Relaxed surfaces of Sr2Ba4TiMnMg2Mo2O18 (Immm)

Miller indices refer to the conventional cell with roughly a = 17.0 Å, b = 8.0 Å, c = 5.6 Å. A slab's termination, or an adsorbate's site, needn't be the most stable one. Unless it was free, the lattice is the bulk crystal's, which may come from another functional.

A (301) slab with OH added as an adsorbate (Ba16HMg8Mn4Mo8O73Sr8Ti4, net moment 3 μB), relaxed in r2SCAN+U with the first 52 atoms held:
122
Lattice="12.6381 0 0 -4.9977 15.0888 0 0 0 23.7426" pbc="T T F"
O 3.925 1.3 6.6
O 1.425 8.843 6.6
Ba 6.448 0.078 6.735
O 7.568 2.507 6.678
Ba 5.22 3.786 6.735
O 6.359 6.293 6.659
Ba 3.949 7.622 6.735
O 5.069 10.052 6.678
Ba 2.721 11.331 6.735
O 3.86 13.837 6.659
O 10.972 3.634 6.765
O 8.473 11.178 6.765
Sr 9.896 1.31 7.003
Sr 8.721 4.856 7.003
Sr 7.397 8.854 7.003
Sr 6.222 12.401 7.003
Mo 3.657 1.211 8.348
Mo 1.158 8.755 8.347
Mo -1.149 3.805 8.506
O 0.563 4.373 8.51
O 4.468 5.667 8.496
O 8.175 6.894 8.493
Mo -3.648 11.35 8.506
O -1.936 11.917 8.51
O 1.969 13.211 8.496
O 5.676 14.438 8.494
O 1.956 0.648 8.587
O 8.164 0.567 8.626
O 5.66 1.875 8.615
O 11.873 1.913 8.574
O 3.301 3.056 8.598
O 6.888 4.419 8.625
O 10.668 5.553 8.574
Mn 6.303 6.274 8.578
O 1.973 7.063 8.598
O 5.665 8.112 8.625
O -0.543 8.192 8.586
O 3.161 9.419 8.615
O 9.375 9.457 8.574
O 0.802 10.6 8.598
O 4.389 11.964 8.625
O 8.169 13.098 8.574
Mn 3.805 13.818 8.578
O -0.525 14.607 8.598
Mg 12.634 -0.001 8.732
O 9.333 3.092 8.694
Mg 10.136 7.543 8.732
O 6.834 10.636 8.694
Ti 7.503 2.484 8.768
Mg 2.545 5.029 8.812
Ti 5.004 10.029 8.768
Mg 0.046 12.573 8.812
O 11.341 3.754 10.473
O 6.274 6.26 10.472
O 8.834 11.302 10.481
O 3.787 13.815 10.469
Ba 10.035 1.217 10.633
O 3.796 1.251 10.582
Sr 5.048 3.89 10.629
Ba 8.788 5.007 10.644
Ba 0.052 6.299 10.638
O 1.225 8.767 10.627
Ba 7.555 8.803 10.645
Ba 6.298 12.548 10.636
Sr 1.337 14.926 10.65
O 7.456 2.452 10.669
Ba 1.286 2.577 10.676
Sr 3.822 7.491 10.687
O 10.128 7.542 10.701
O 4.981 10.032 10.658
Ba -1.206 10.172 10.69
Sr 2.491 11.421 10.666
O 0.111 12.617 10.732
Ba -2.401 13.738 10.694
O 7.621 15.084 10.701
O 2.708 4.983 10.848
Ti 3.744 1.232 12.372
O 0.69 4.482 12.422
Mg 6.375 6.335 12.421
Mg 3.836 13.806 12.418
O 1.924 6.859 12.513
Mo 10.11 7.538 12.511
Ti 1.249 8.887 12.492
O -1.779 11.965 12.518
Mo 7.608 15.077 12.508
O 1.822 0.564 12.59
O 8.032 0.7 12.601
Mg -1.237 3.788 12.571
O 6.872 4.177 12.566
O -0.718 8.143 12.646
O 5.558 8.295 12.573
O 0.711 10.676 12.552
Mg -3.665 11.348 12.64
O 4.363 11.773 12.591
O -0.573 14.462 12.634
O 3.149 2.97 12.678
O 9.41 3.097 12.69
Mn 2.305 5.074 12.676
O 8.326 6.929 12.661
O 3.065 9.354 12.659
O 6.901 10.689 12.707
Mn -0.059 12.578 12.708
O 1.956 13.21 12.733
O 5.824 14.512 12.657
O -0.558 1.769 12.767
O 10.704 5.778 12.754
O 9.525 9.278 12.775
O 8.189 13.345 12.793
O 5.5 1.785 12.86
Mo 7.719 2.528 12.889
O 4.562 5.713 12.861
Mo 5.206 10.119 12.878
O 2.575 5.034 14.281
Ba 4.902 3.785 14.351
Ba 3.628 7.501 14.432
Ba 2.259 11.255 14.534
O 0.138 12.605 14.509
Ba 1.156 14.901 14.455
O 7.395 2.455 14.62
O 1.316 8.761 14.611
O 4.86 9.979 14.604
H 0.431 8.475 14.861

A (301) slab with OH added as an adsorbate (Ba16HMg8Mn4Mo8O73Sr8Ti4, net moment 0.5 μB), relaxed in r2SCAN+U with the first 52 atoms held:
122
Lattice="12.6381 0 0 -4.9977 15.0888 0 0 0 23.7426" pbc="T T F"
O 3.925 1.3 6.6
O 1.425 8.843 6.6
Ba 6.448 0.078 6.735
O 7.568 2.507 6.678
Ba 5.22 3.786 6.735
O 6.359 6.293 6.659
Ba 3.949 7.622 6.735
O 5.069 10.052 6.678
Ba 2.721 11.331 6.735
O 3.86 13.837 6.659
O 10.972 3.634 6.765
O 8.473 11.178 6.765
Sr 9.896 1.31 7.003
Sr 8.721 4.856 7.003
Sr 7.397 8.854 7.003
Sr 6.222 12.401 7.003
Mo 3.657 1.211 8.348
Mo 1.158 8.755 8.347
Mo -1.149 3.805 8.506
O 0.563 4.373 8.51
O 4.468 5.667 8.496
O 8.175 6.894 8.493
Mo -3.648 11.35 8.506
O -1.936 11.917 8.51
O 1.969 13.211 8.496
O 5.676 14.438 8.494
O 1.956 0.648 8.587
O 8.164 0.567 8.626
O 5.66 1.875 8.615
O 11.873 1.913 8.574
O 3.301 3.056 8.598
O 6.888 4.419 8.625
O 10.668 5.553 8.574
Mn 6.303 6.274 8.578
O 1.973 7.063 8.598
O 5.665 8.112 8.625
O -0.543 8.192 8.586
O 3.161 9.419 8.615
O 9.375 9.457 8.574
O 0.802 10.6 8.598
O 4.389 11.964 8.625
O 8.169 13.098 8.574
Mn 3.805 13.818 8.578
O -0.525 14.607 8.598
Mg 12.634 -0.001 8.732
O 9.333 3.092 8.694
Mg 10.136 7.543 8.732
O 6.834 10.636 8.694
Ti 7.503 2.484 8.768
Mg 2.545 5.029 8.812
Ti 5.004 10.029 8.768
Mg 0.046 12.573 8.812
O 11.338 3.75 10.483
O 6.281 6.261 10.472
O 8.842 11.306 10.483
O 3.767 13.812 10.483
Ba 10.037 1.241 10.64
O 3.81 1.258 10.591
Sr 4.996 3.918 10.637
Ba 8.796 5.005 10.642
O 1.238 8.784 10.629
Ba 7.538 8.785 10.642
Ba 6.29 12.531 10.64
Sr 1.345 14.966 10.629
O 7.452 2.461 10.681
Ba 1.284 2.626 10.686
O 2.641 5.029 10.739
Ba 0.107 6.242 10.687
Sr 3.804 7.436 10.669
O 10.127 7.539 10.704
O 4.977 10.026 10.656
Ba -1.187 10.122 10.681
Sr 2.507 11.357 10.666
Ba -2.413 13.764 10.68
O 7.63 15.085 10.709
O 0.142 12.645 10.759
Ti 3.728 1.242 12.374
Mg 6.33 6.311 12.417
Mg 3.848 13.803 12.426
O 0.729 4.439 12.502
O 1.962 6.93 12.546
Mo 10.109 7.534 12.513
Ti 1.287 8.778 12.492
O 0.703 10.726 12.538
O -1.766 11.963 12.492
Mo 7.608 15.077 12.515
O 1.835 0.605 12.604
O 8.011 0.717 12.606
O 3.18 3.099 12.622
Mg -1.156 3.816 12.627
O 6.868 4.204 12.599
O -0.702 8.14 12.634
O 5.535 8.26 12.592
Mg -3.683 11.326 12.607
O 4.37 11.77 12.601
O -0.593 14.497 12.627
O 9.418 3.112 12.71
Mn 2.447 5.001 12.687
O 4.468 5.646 12.744
O 8.32 6.943 12.652
O 3.068 9.394 12.672
O 6.894 10.66 12.691
Mn -0.068 12.517 12.659
O 5.834 14.49 12.658
O -0.569 1.74 12.801
O 10.699 5.792 12.783
O 9.544 9.289 12.779
O 1.949 13.221 12.819
O -4.412 13.348 12.796
O 5.454 1.811 12.922
Mo 7.726 2.564 12.898
Mo 5.196 10.087 12.879
Ba 4.847 3.81 14.436
O 0.161 12.606 14.447
Ba 1.178 14.997 14.432
O 2.633 5.057 14.479
Ba 3.551 7.432 14.509
Ba 2.352 11.202 14.496
O 7.411 2.453 14.628
O 1.302 8.806 14.631
O 4.872 9.981 14.609
H 0.421 8.504 14.872

A (301) slab with OH added as an adsorbate (Ba16HMg8Mn4Mo8O73Sr8Ti4, net moment 1 μB), relaxed in r2SCAN+U with the first 52 atoms held:
122
Lattice="12.6381 0 0 -4.9977 15.0888 0 0 0 23.7426" pbc="T T F"
O 3.925 1.3 6.6
O 1.425 8.843 6.6
Ba 6.448 0.078 6.735
O 7.568 2.507 6.678
Ba 5.22 3.786 6.735
O 6.359 6.293 6.659
Ba 3.949 7.622 6.735
O 5.069 10.052 6.678
Ba 2.721 11.331 6.735
O 3.86 13.837 6.659
O 10.972 3.634 6.765
O 8.473 11.178 6.765
Sr 9.896 1.31 7.003
Sr 8.721 4.856 7.003
Sr 7.397 8.854 7.003
Sr 6.222 12.401 7.003
Mo 3.657 1.211 8.348
Mo 1.158 8.755 8.347
Mo -1.149 3.805 8.506
O 0.563 4.373 8.51
O 4.468 5.667 8.496
O 8.175 6.894 8.493
Mo -3.648 11.35 8.506
O -1.936 11.917 8.51
O 1.969 13.211 8.496
O 5.676 14.438 8.494
O 1.956 0.648 8.587
O 8.164 0.567 8.626
O 5.66 1.875 8.615
O 11.873 1.913 8.574
O 3.301 3.056 8.598
O 6.888 4.419 8.625
O 10.668 5.553 8.574
Mn 6.303 6.274 8.578
O 1.973 7.063 8.598
O 5.665 8.112 8.625
O -0.543 8.192 8.586
O 3.161 9.419 8.615
O 9.375 9.457 8.574
O 0.802 10.6 8.598
O 4.389 11.964 8.625
O 8.169 13.098 8.574
Mn 3.805 13.818 8.578
O -0.525 14.607 8.598
Mg 12.634 -0.001 8.732
O 9.333 3.092 8.694
Mg 10.136 7.543 8.732
O 6.834 10.636 8.694
Ti 7.503 2.484 8.768
Mg 2.545 5.029 8.812
Ti 5.004 10.029 8.768
Mg 0.046 12.573 8.812
O 11.344 3.752 10.482
O 6.248 6.248 10.494
O 8.835 11.302 10.482
O 3.786 13.817 10.469
Ba 10.037 1.233 10.632
O 3.813 1.261 10.589
Sr 5.032 3.868 10.612
Ba 8.79 5.003 10.65
O 1.242 8.777 10.628
Ba 6.299 12.534 10.636
Sr 1.34 14.921 10.646
O 12.628 0.001 10.708
O 7.447 2.467 10.679
Ba 1.287 2.601 10.681
Ba 0.097 6.271 10.688
Sr 3.787 7.506 10.656
O 10.123 7.536 10.705
Ba 7.537 8.791 10.652
O 4.979 10.018 10.657
Ba -1.196 10.157 10.686
Sr 2.488 11.414 10.669
O 0.114 12.622 10.73
Ba -2.4 13.743 10.69
O 2.694 5.02 10.762
Ti 3.737 1.233 12.373
Mg 6.336 6.315 12.444
Mg 3.841 13.805 12.413
O 0.745 4.441 12.49
O 2.01 6.879 12.525
Mo 10.111 7.532 12.514
Ti 1.262 8.867 12.492
O 0.702 10.68 12.55
O -1.78 11.964 12.505
Mo 7.607 15.082 12.514
O 1.84 0.606 12.598
O 8.034 0.714 12.595
O 3.206 3.078 12.631
Mg -1.166 3.811 12.603
O 6.845 4.186 12.61
Mn 2.438 5.028 12.63
O -0.701 8.131 12.634
O 5.521 8.262 12.608
Mg -3.66 11.337 12.637
O 4.381 11.779 12.586
O -0.589 14.48 12.621
O 9.415 3.112 12.696
O 8.321 6.927 12.657
O 3.066 9.395 12.675
O 6.897 10.662 12.694
Mn -0.062 12.564 12.697
O 1.96 13.216 12.73
O 5.83 14.507 12.652
O -0.56 1.755 12.797
O 10.707 5.782 12.776
O 9.539 9.274 12.789
O 8.21 13.36 12.81
O 5.478 1.772 12.919
Mo 7.733 2.537 12.894
O 4.46 5.632 12.915
Mo 5.192 10.113 12.881
O 2.72 5.088 14.45
Ba 4.942 3.708 14.452
Ba 3.587 7.557 14.504
Ba 2.25 11.266 14.529
O 0.124 12.607 14.497
Ba 1.159 14.89 14.451
O 7.428 2.443 14.628
O 1.292 8.79 14.622
O 4.87 10.01 14.611
H 0.404 8.506 14.853

A (301) slab with O added as an adsorbate (Ba16Mg8Mn4Mo8O73Sr8Ti4, net moment 2 μB), relaxed in r2SCAN+U with the first 52 atoms held:
121
Lattice="12.6381 0 0 -4.9977 15.0888 0 0 0 23.7426" pbc="T T F"
O 3.925 1.3 6.6
O 1.425 8.843 6.6
Ba 6.448 0.078 6.735
O 7.568 2.507 6.678
Ba 5.22 3.786 6.735
O 6.359 6.293 6.659
Ba 3.949 7.622 6.735
O 5.069 10.052 6.678
Ba 2.721 11.331 6.735
O 3.86 13.837 6.659
O 10.972 3.634 6.765
O 8.473 11.178 6.765
Sr 9.896 1.31 7.003
Sr 8.721 4.856 7.003
Sr 7.397 8.854 7.003
Sr 6.222 12.401 7.003
Mo 3.657 1.211 8.348
Mo 1.158 8.755 8.347
Mo -1.149 3.805 8.506
O 0.563 4.373 8.51
O 4.468 5.667 8.496
O 8.175 6.894 8.493
Mo -3.648 11.35 8.506
O -1.936 11.917 8.51
O 1.969 13.211 8.496
O 5.676 14.438 8.494
O 1.956 0.648 8.587
O 8.164 0.567 8.626
O 5.66 1.875 8.615
O 11.873 1.913 8.574
O 3.301 3.056 8.598
O 6.888 4.419 8.625
O 10.668 5.553 8.574
Mn 6.303 6.274 8.578
O 1.973 7.063 8.598
O 5.665 8.112 8.625
O -0.543 8.192 8.586
O 3.161 9.419 8.615
O 9.375 9.457 8.574
O 0.802 10.6 8.598
O 4.389 11.964 8.625
O 8.169 13.098 8.574
Mn 3.805 13.818 8.578
O -0.525 14.607 8.598
Mg 12.634 -0.001 8.732
O 9.333 3.092 8.694
Mg 10.136 7.543 8.732
O 6.834 10.636 8.694
Ti 7.503 2.484 8.768
Mg 2.545 5.029 8.812
Ti 5.004 10.029 8.768
Mg 0.046 12.573 8.812
O 11.35 3.754 10.488
O 6.261 6.235 10.494
O 8.844 11.307 10.482
O 3.761 13.828 10.488
Ba 10.041 1.231 10.634
O 3.811 1.254 10.574
Sr 5.017 3.892 10.593
Ba 8.789 5.011 10.632
O 1.269 8.796 10.587
Ba 7.51 8.791 10.647
O 4.996 10.025 10.629
Ba 6.278 12.514 10.649
Sr 1.357 14.942 10.613
O 12.627 0.001 10.709
O 7.445 2.47 10.69
Ba 1.283 2.618 10.689
O 2.668 5.031 10.743
Ba 0.123 6.301 10.673
O 10.101 7.528 10.708
Sr 3.698 7.593 10.666
Ba -1.154 10.096 10.658
Sr 2.49 11.226 10.681
Ba -2.425 13.752 10.673
O 0.14 12.65 10.764
Ti 3.732 1.228 12.355
Mg 6.308 6.325 12.439
Mg 3.848 13.78 12.43
O 0.769 4.456 12.54
O 2.007 6.915 12.53
Mo 10.083 7.521 12.516
O 0.7 10.742 12.535
O -1.773 11.953 12.486
Mo 7.605 15.083 12.514
O 1.845 0.62 12.59
O 8.021 0.717 12.606
O 3.219 3.103 12.6
Mg -1.141 3.833 12.61
O 6.835 4.208 12.615
Mn 2.485 5.033 12.609
O -0.692 8.138 12.592
O 5.55 8.228 12.63
O 3.193 9.451 12.582
O 6.868 10.638 12.635
Mg -3.704 11.305 12.59
O 4.396 11.808 12.627
Mn -0.076 12.505 12.633
O -0.601 14.502 12.624
O 9.411 3.127 12.689
O 8.32 6.92 12.668
Ti 1.17 8.759 12.696
O 5.837 14.514 12.664
O -0.554 1.758 12.795
O -1.918 5.798 12.79
O 9.556 9.271 12.798
O -4.409 13.364 12.804
O 5.476 1.794 12.903
Mo 7.728 2.562 12.873
O 4.401 5.62 12.912
Mo 5.14 10.073 12.884
O 1.928 13.225 12.879
O 0.196 12.623 14.435
Ba 1.194 15.021 14.437
Ba 4.919 3.709 14.457
O 2.729 5.078 14.49
Ba 3.556 7.556 14.55
O 1.417 8.851 14.465
Ba 2.38 11.175 14.519
O 7.419 2.453 14.613
O 4.898 9.996 14.636

A (301) slab with O2H added as an adsorbate (Ba16HMg8Mn4Mo8O74Sr8Ti4, net moment 0.1 μB), relaxed in r2SCAN+U with the first 52 atoms held:
123
Lattice="12.6381 0 0 -4.9977 15.0888 0 0 0 23.7426" pbc="T T F"
O 3.925 1.3 6.6
O 1.425 8.843 6.6
Ba 6.448 0.078 6.735
O 7.568 2.507 6.678
Ba 5.22 3.786 6.735
O 6.359 6.293 6.659
Ba 3.949 7.622 6.735
O 5.069 10.052 6.678
Ba 2.721 11.331 6.735
O 3.86 13.837 6.659
O 10.972 3.634 6.765
O 8.473 11.178 6.765
Sr 9.896 1.31 7.003
Sr 8.721 4.856 7.003
Sr 7.397 8.854 7.003
Sr 6.222 12.401 7.003
Mo 3.657 1.211 8.348
Mo 1.158 8.755 8.347
Mo -1.149 3.805 8.506
O 0.563 4.373 8.51
O 4.468 5.667 8.496
O 8.175 6.894 8.493
Mo -3.648 11.35 8.506
O -1.936 11.917 8.51
O 1.969 13.211 8.496
O 5.676 14.438 8.494
O 1.956 0.648 8.587
O 8.164 0.567 8.626
O 5.66 1.875 8.615
O 11.873 1.913 8.574
O 3.301 3.056 8.598
O 6.888 4.419 8.625
O 10.668 5.553 8.574
Mn 6.303 6.274 8.578
O 1.973 7.063 8.598
O 5.665 8.112 8.625
O -0.543 8.192 8.586
O 3.161 9.419 8.615
O 9.375 9.457 8.574
O 0.802 10.6 8.598
O 4.389 11.964 8.625
O 8.169 13.098 8.574
Mn 3.805 13.818 8.578
O -0.525 14.607 8.598
Mg 12.634 -0.001 8.732
O 9.333 3.092 8.694
Mg 10.136 7.543 8.732
O 6.834 10.636 8.694
Ti 7.503 2.484 8.768
Mg 2.545 5.029 8.812
Ti 5.004 10.029 8.768
Mg 0.046 12.573 8.812
O 11.342 3.753 10.483
O 6.271 6.256 10.48
O 8.839 11.303 10.485
O 3.778 13.817 10.474
Ba 10.034 1.235 10.634
O 3.809 1.262 10.591
Sr 5.01 3.9 10.63
Ba 8.791 5.005 10.643
O 1.245 8.793 10.616
Ba 7.534 8.79 10.647
Ba 6.29 12.529 10.64
Sr 1.342 14.932 10.635
O 12.627 -0.001 10.708
O 7.449 2.465 10.681
Ba 1.286 2.611 10.678
Ba 0.101 6.254 10.68
Sr 3.808 7.465 10.664
O 10.116 7.543 10.705
O 4.982 10.021 10.653
Ba -1.19 10.139 10.679
Sr 2.495 11.378 10.681
O 0.122 12.617 10.746
Ba -2.409 13.749 10.684
O 2.661 5.038 10.753
Ti 3.728 1.23 12.374
Mg 6.332 6.317 12.428
Mg 3.836 13.798 12.417
O 0.736 4.439 12.49
Mo 10.113 7.534 12.513
Ti 1.281 8.791 12.47
O -1.777 11.958 12.507
Mo 7.604 15.08 12.513
O 1.836 0.611 12.603
O 8.015 0.716 12.6
O 3.186 3.109 12.62
Mg -1.161 3.811 12.615
O 6.858 4.194 12.604
O 1.97 6.929 12.556
O -0.694 8.153 12.603
O 5.533 8.258 12.603
O 3.077 9.391 12.649
O 0.681 10.69 12.589
Mg -3.682 11.328 12.622
O 4.376 11.775 12.592
O -0.598 14.494 12.612
O 9.419 3.113 12.707
Mn 2.44 4.998 12.672
O 8.327 6.935 12.652
O 6.887 10.657 12.695
Mn -0.068 12.533 12.685
O 5.831 14.5 12.655
O -0.566 1.749 12.794
O 4.468 5.651 12.802
O 10.712 5.795 12.774
O 9.549 9.283 12.805
O 1.945 13.215 12.756
O -4.42 13.356 12.8
O 5.448 1.796 12.935
Mo 7.731 2.553 12.898
Mo 5.182 10.095 12.882
Ba 4.885 3.775 14.439
Ba 1.169 14.939 14.435
O 2.652 5.06 14.46
Ba 3.568 7.478 14.504
Ba 2.292 11.228 14.54
O 0.112 12.618 14.465
O 7.414 2.447 14.627
O 1.307 8.813 14.609
H -0.396 9.678 14.571
O 4.854 9.983 14.611
O 0.226 9.487 15.3

A (301) slab with O2H added as an adsorbate (Ba16HMg8Mn4Mo8O74Sr8Ti4, net moment 3 μB), relaxed in r2SCAN+U with the first 52 atoms held:
123
Lattice="12.6381 0 0 -4.9977 15.0888 0 0 0 23.7426" pbc="T T F"
O 3.925 1.3 6.6
O 1.425 8.843 6.6
Ba 6.448 0.078 6.735
O 7.568 2.507 6.678
Ba 5.22 3.786 6.735
O 6.359 6.293 6.659
Ba 3.949 7.622 6.735
O 5.069 10.052 6.678
Ba 2.721 11.331 6.735
O 3.86 13.837 6.659
O 10.972 3.634 6.765
O 8.473 11.178 6.765
Sr 9.896 1.31 7.003
Sr 8.721 4.856 7.003
Sr 7.397 8.854 7.003
Sr 6.222 12.401 7.003
Mo 3.657 1.211 8.348
Mo 1.158 8.755 8.347
Mo -1.149 3.805 8.506
O 0.563 4.373 8.51
O 4.468 5.667 8.496
O 8.175 6.894 8.493
Mo -3.648 11.35 8.506
O -1.936 11.917 8.51
O 1.969 13.211 8.496
O 5.676 14.438 8.494
O 1.956 0.648 8.587
O 8.164 0.567 8.626
O 5.66 1.875 8.615
O 11.873 1.913 8.574
O 3.301 3.056 8.598
O 6.888 4.419 8.625
O 10.668 5.553 8.574
Mn 6.303 6.274 8.578
O 1.973 7.063 8.598
O 5.665 8.112 8.625
O -0.543 8.192 8.586
O 3.161 9.419 8.615
O 9.375 9.457 8.574
O 0.802 10.6 8.598
O 4.389 11.964 8.625
O 8.169 13.098 8.574
Mn 3.805 13.818 8.578
O -0.525 14.607 8.598
Mg 12.634 -0.001 8.732
O 9.333 3.092 8.694
Mg 10.136 7.543 8.732
O 6.834 10.636 8.694
Ti 7.503 2.484 8.768
Mg 2.545 5.029 8.812
Ti 5.004 10.029 8.768
Mg 0.046 12.573 8.812
O 11.343 3.753 10.476
O 6.276 6.259 10.472
O 8.836 11.302 10.481
O 3.783 13.815 10.47
Ba 10.03 1.221 10.629
O 3.796 1.255 10.583
Sr 5.044 3.899 10.637
Ba 8.786 5.002 10.643
Ba 0.057 6.297 10.638
O 1.233 8.778 10.613
Ba 7.547 8.804 10.646
Ba 6.296 12.538 10.637
Sr 1.335 14.925 10.648
O 7.451 2.453 10.671
Ba 1.291 2.575 10.672
Sr 3.829 7.492 10.688
O 10.118 7.543 10.701
O 4.984 10.028 10.654
Ba -1.204 10.169 10.684
Sr 2.491 11.42 10.674
O 0.115 12.601 10.734
Ba -2.401 13.736 10.694
O 7.622 15.086 10.702
O 2.688 4.998 10.841
Ti 3.738 1.231 12.373
O 0.699 4.476 12.422
Mg 6.37 6.333 12.422
Mg 3.833 13.805 12.417
O 1.922 6.876 12.535
Mo 10.114 7.535 12.514
Ti 1.253 8.856 12.471
O -1.785 11.96 12.522
Mo 7.606 15.079 12.509
O 1.826 0.567 12.593
O 8.027 0.701 12.598
Mg -1.229 3.792 12.572
O 6.87 4.177 12.571
O -0.713 8.15 12.612
O 5.562 8.287 12.579
O 3.08 9.346 12.637
O 0.678 10.645 12.602
Mg -3.67 11.343 12.642
O 4.37 11.776 12.586
O -0.578 14.466 12.622
O 3.148 2.993 12.672
O 9.415 3.097 12.691
Mn 2.313 5.059 12.681
O 8.33 6.926 12.656
O 6.896 10.683 12.704
Mn -0.064 12.573 12.711
O 1.953 13.201 12.736
O 5.822 14.517 12.656
O -0.553 1.769 12.771
O 4.553 5.705 12.843
O 10.714 5.78 12.75
O 9.534 9.276 12.793
O 8.187 13.347 12.794
O 5.487 1.784 12.88
Mo 7.725 2.527 12.891
Mo 5.198 10.117 12.874
O 2.582 5.042 14.285
Ba 4.91 3.78 14.357
Ba 3.628 7.503 14.43
O 0.117 12.621 14.504
Ba 1.151 14.896 14.459
O 7.401 2.454 14.619
O 1.328 8.799 14.605
H -0.333 9.746 14.577
O 4.851 9.976 14.601
Ba 2.269 11.256 14.561
O 0.233 9.441 15.311

A (301) slab with O2H added as an adsorbate (Ba16HMg8Mn4Mo8O74Sr8Ti4), relaxed in r2SCAN+U with the first 52 atoms held:
123
Lattice="12.6381 0 0 -4.9977 15.0888 0 0 0 23.7426" pbc="T T F"
O 3.925 1.3 6.6
O 1.425 8.843 6.6
Ba 6.448 0.078 6.735
O 7.568 2.507 6.678
Ba 5.22 3.786 6.735
O 6.359 6.293 6.659
Ba 3.949 7.622 6.735
O 5.069 10.052 6.678
Ba 2.721 11.331 6.735
O 3.86 13.837 6.659
O 10.972 3.634 6.765
O 8.473 11.178 6.765
Sr 9.896 1.31 7.003
Sr 8.721 4.856 7.003
Sr 7.397 8.854 7.003
Sr 6.222 12.401 7.003
Mo 3.657 1.211 8.348
Mo 1.158 8.755 8.347
Mo -1.149 3.805 8.506
O 0.563 4.373 8.51
O 4.468 5.667 8.496
O 8.175 6.894 8.493
Mo -3.648 11.35 8.506
O -1.936 11.917 8.51
O 1.969 13.211 8.496
O 5.676 14.438 8.494
O 1.956 0.648 8.587
O 8.164 0.567 8.626
O 5.66 1.875 8.615
O 11.873 1.913 8.574
O 3.301 3.056 8.598
O 6.888 4.419 8.625
O 10.668 5.553 8.574
Mn 6.303 6.274 8.578
O 1.973 7.063 8.598
O 5.665 8.112 8.625
O -0.543 8.192 8.586
O 3.161 9.419 8.615
O 9.375 9.457 8.574
O 0.802 10.6 8.598
O 4.389 11.964 8.625
O 8.169 13.098 8.574
Mn 3.805 13.818 8.578
O -0.525 14.607 8.598
Mg 12.634 -0.001 8.732
O 9.333 3.092 8.694
Mg 10.136 7.543 8.732
O 6.834 10.636 8.694
Ti 7.503 2.484 8.768
Mg 2.545 5.029 8.812
Ti 5.004 10.029 8.768
Mg 0.046 12.573 8.812
O 11.34 3.751 10.482
O 6.278 6.26 10.476
O 8.84 11.305 10.483
O 3.776 13.815 10.476
Ba 10.036 1.237 10.636
O 3.808 1.259 10.59
Sr 5.004 3.903 10.635
Ba 8.794 5 10.639
O 1.233 8.781 10.635
Ba 7.532 8.792 10.644
Ba 6.29 12.53 10.641
Sr 1.344 14.944 10.636
O 7.451 2.466 10.68
Ba 1.285 2.614 10.679
O 2.652 5.027 10.745
Ba 0.106 6.251 10.689
Sr 3.804 7.446 10.672
O -2.489 7.547 10.712
O 4.973 10.021 10.658
Ba -1.186 10.136 10.688
Sr 2.497 11.386 10.673
O 0.126 12.637 10.747
Ba -2.41 13.756 10.679
O 7.628 15.085 10.707
Ti 3.73 1.234 12.372
Mg 6.33 6.31 12.421
Mg 3.846 13.806 12.42
O 0.731 4.438 12.492
O 1.973 6.912 12.544
Mo 10.097 7.53 12.517
Ti 1.288 8.804 12.493
O 0.706 10.717 12.544
O -1.77 11.963 12.494
Mo 7.607 15.079 12.513
O 1.83 0.607 12.6
O 8.018 0.72 12.599
O 3.182 3.096 12.62
Mg -1.165 3.808 12.619
O 6.865 4.202 12.6
O 5.529 8.262 12.602
Mg -3.678 11.332 12.621
O 4.369 11.768 12.601
O -0.602 14.5 12.622
O 9.42 3.114 12.706
Mn 2.434 5.002 12.674
O 8.319 6.937 12.658
O -0.7 8.138 12.718
O 3.06 9.389 12.71
O 6.896 10.662 12.698
Mn -0.069 12.529 12.675
O 5.83 14.494 12.654
O -0.571 1.744 12.795
O 4.469 5.64 12.766
O 10.7 5.787 12.769
O 9.539 9.285 12.771
O 1.952 13.23 12.766
O -4.419 13.352 12.798
O 5.457 1.803 12.919
Mo 7.731 2.558 12.896
Mo 5.197 10.096 12.893
Ba 4.874 3.782 14.43
Ba 1.171 14.96 14.43
O 2.643 5.048 14.456
Ba 3.582 7.442 14.519
Ba 2.315 11.258 14.519
O 0.13 12.615 14.455
O 7.411 2.451 14.625
H -0.373 8.231 14.637
O 1.396 8.835 14.604
O 4.878 9.992 14.62
O 0.236 8.437 15.374
